Relaxed structures: I-42d ZnSnAs2(110) on F-43m GaAs(110)

1 cell of ZnSnAs2(110) on 2 of GaAs(110), with [1-1-1] along [1-1-2]; the film is strained by −3.4% and −3.5% in the plane and +2.5% along its normal. The learned potential PET-MAD placed the film on the substrate, for up to three pairs of terminations. DFT then relaxed up to 6 Å on each side of the interface, with the rest of the substrate held and the rest of the film rigid, and the same atoms of each slab alone.

The interface (46 As, 24 Ga, 11 Sn and 11 Zn atoms), relaxed in r2SCAN+rVV10:
92
Lattice="3.9949 5.6497 0 -3.9949 5.6497 0 0 0 60.48" pbc="T T F"
As -0.008 1.229 7.38
As -0.008 6.878 7.38
Ga -2.005 8.071 8.049
Ga 1.99 8.071 8.049
Ga -0.001 0.015 9.533
Ga -0.001 5.665 9.533
As -2 4.246 9.633
As 1.995 4.246 9.633
As -0.001 1.387 11.599
As -0.001 7.037 11.599
Ga -1.998 8.46 11.631
Ga 1.997 8.46 11.631
Ga 0 0 13.612
As -1.998 4.237 13.612
As 1.997 4.237 13.612
Ga 0 5.65 13.612
As 0 1.412 15.61
Ga -1.997 2.825 15.61
Ga 1.997 2.825 15.61
As 0 7.062 15.61
Ga 0 0 17.607
As -1.998 4.237 17.607
As 1.997 4.237 17.607
Ga 0 5.65 17.607
As 0 1.412 19.605
Ga -1.997 2.825 19.605
Ga 1.997 2.825 19.605
As 0 7.062 19.605
Ga 0 0 21.602
As -1.998 4.237 21.602
As 1.997 4.237 21.602
Ga 0 5.65 21.602
As 0 1.412 23.6
Ga -1.997 2.825 23.6
Ga 1.997 2.825 23.6
As 0 7.062 23.6
As -1.996 4.235 25.592
As 1.999 4.24 25.592
Ga -3.99 5.649 25.596
Ga -0.002 5.647 25.595
As -0.008 1.408 27.593
Ga -1.991 2.841 27.599
As 0.013 7.063 27.591
Ga -1.999 8.444 27.562
As 2.01 4.28 29.516
As -2.005 4.191 29.613
Ga -0.056 5.607 29.556
Ga -3.933 5.653 29.595
Zn -1.921 2.819 31.601
Sn 1.944 2.766 31.65
As 0.121 7.012 31.563
As -0.111 1.254 31.663
As -2.109 4.128 33.644
Zn 0.005 11.279 33.714
As 2.113 4.134 33.848
Sn -0.002 5.585 33.755
As 0.101 1.302 35.757
Zn -2.004 8.427 35.862
Sn 2.001 8.429 35.858
As -0.103 6.96 35.955
As 1.899 4.14 37.873
Zn -0.005 5.596 37.97
Sn 0.004 11.256 37.978
As -1.897 4.127 38.075
As 0.098 6.952 39.994
Sn -1.995 8.432 40.09
Zn 1.993 8.418 40.098
As -0.099 1.315 40.195
As -2.096 4.14 42.113
Sn 0.004 5.606 42.218
Zn -0.005 11.246 42.211
As 2.098 4.127 42.316
As 0.098 1.302 44.234
Zn -2.002 8.418 44.339
Sn 2 8.432 44.331
As -0.099 6.964 44.435
As 1.899 4.14 46.354
Zn -0.005 5.596 46.451
Sn 0.004 11.256 46.458
As -1.897 4.127 46.556
As 0.099 6.933 48.463
Zn 1.999 8.396 48.539
Sn -1.984 8.434 48.558
As -0.083 1.292 48.711
As -2.157 4.139 50.541
Sn -0.02 5.569 50.706
As 2.125 4.146 50.758
Zn -0.001 0.051 50.874
Zn -2.049 8.005 52.341
Sn 2.073 8.003 52.386
As -0.071 6.75 53.039
As 0.095 1.075 53.121

The strained slab of I-42d ZnSnAs2(110) alone (22 As, 11 Sn and 11 Zn atoms), relaxed in r2SCAN+rVV10:
44
Lattice="3.9949 5.6497 0 -3.9949 5.6497 0 0 0 35.84" pbc="T T F"
As -0.099 1.071 6.987
As 0.074 6.748 7.095
Sn -2.079 7.994 7.741
Zn 2.047 7.978 7.808
Zn 0.018 0.072 9.26
As -2.13 4.131 9.376
Sn 0.016 5.556 9.421
As 2.171 4.147 9.572
As 0.087 1.291 11.427
As -0.104 6.923 11.646
Zn -1.995 8.403 11.591
Sn 1.981 8.42 11.58
As 1.899 4.14 13.577
Zn -0.004 5.596 13.674
Sn 0.004 11.256 13.682
As -1.897 4.127 13.779
As 0.098 6.952 15.697
Sn -1.995 8.432 15.794
Zn 1.993 8.418 15.802
As -0.098 1.314 15.899
As -2.096 4.14 17.817
Sn 0.004 5.606 17.922
Zn -0.004 11.246 17.914
As 2.098 4.127 18.019
As 0.099 1.302 19.938
Zn -2.002 8.418 20.042
Sn 2.001 8.432 20.035
As -0.098 6.964 20.139
As 1.899 4.14 22.058
Zn -0.004 5.596 22.155
Sn 0.004 11.256 22.162
As -1.897 4.127 22.26
As 0.1 6.933 24.167
Zn 1.999 8.396 24.243
Sn -1.983 8.434 24.262
As -0.083 1.292 24.415
As -2.157 4.139 26.245
Sn -0.019 5.569 26.41
As 2.125 4.146 26.462
Zn -0.001 0.051 26.578
Zn -2.048 8.004 28.045
Sn 2.074 8.003 28.09
As -0.071 6.75 28.743
As 0.095 1.075 28.825
